Relaxed point defects in RhTi3LaPb3O12 (R3)

Each is one defect in a periodic cell, named by the atoms that it adds and removes. Nearby atoms may have rearranged, and its site needn't be the most stable one. Unless it was free, the lattice is the bulk crystal's, which may come from another functional.

Al in place of one Ti atom (AlLa3O36Pb9Rh3Ti8, charge +1), loosely relaxed in r2SCAN:
60
Lattice="-2.793 -1.6125 -9.0771 -8.3789 -4.8376 0 -8.3789 4.8376 0" pbc="T T T"
Rh -13.995 -1.6 -8.985
Rh -8.416 -1.628 -9.038
Rh -2.813 -1.598 -9.002
O -13.654 -3.287 -7.891
O -8.13 -3.265 -7.889
La -5.615 -3.227 -7.947
O -9.995 -1.085 -7.891
O -7.143 -0.551 -7.853
O -12.694 -0.495 -7.895
O -10.856 1.543 -7.946
O -9.872 -5.403 -7.845
La -11.145 -3.266 -7.755
O -15.529 -1.06 -7.802
O -4.402 -1.054 -7.839
La -8.393 1.673 -7.808
Ti -11.191 0.006 -6.701
Ti -5.581 0.003 -6.652
Ti -8.308 -4.783 -6.628
O -15.134 0.755 -5.769
O -12.442 -4.135 -5.681
O -9.731 -3.86 -5.679
O -11.327 -1.626 -5.682
Pb -8.434 -1.548 -5.656
O -9.608 0.676 -5.737
O -12.459 1.038 -5.707
O -6.913 1.034 -5.702
O -16.899 -1.597 -5.608
Pb -14.017 -1.599 -5.578
Pb -2.733 -1.532 -5.581
O -5.812 -1.57 -5.534
Al -13.804 1.699 -4.699
Ti -11.169 -3.158 -4.367
Ti -8.367 1.593 -4.389
O -4.181 -2.299 -3.469
O -8.153 -0.09 -3.455
O -12.625 -2.407 -3.387
O -9.719 -2.337 -3.404
O -2.691 0.025 -3.382
O -13.893 0.132 -3.4
O -9.839 2.248 -3.371
O -7.032 2.536 -3.386
O -6.472 -3.536 -3.223
Pb -16.891 -0.103 -3.166
Pb -5.631 0.025 -3.236
Pb -11.264 0.199 -3.197
Ti -2.903 -1.594 -2.219
Ti -13.983 -1.656 -2.087
Ti -8.547 -1.515 -2.07
O -6.875 -1.05 -1.242
O -15.265 -0.657 -1.109
O -9.69 -0.565 -1.093
O -4.05 -0.644 -1.064
O -5.79 1.65 -1.083
O -11.414 1.667 -1.08
O -9.749 3.826 -1.071
O -8.6 -3.097 -1.016
O -12.558 -1.007 -1.017
Pb -11.213 -3.215 -0.878
Pb -5.646 -3.21 -0.865
Pb -8.416 1.725 -0.902
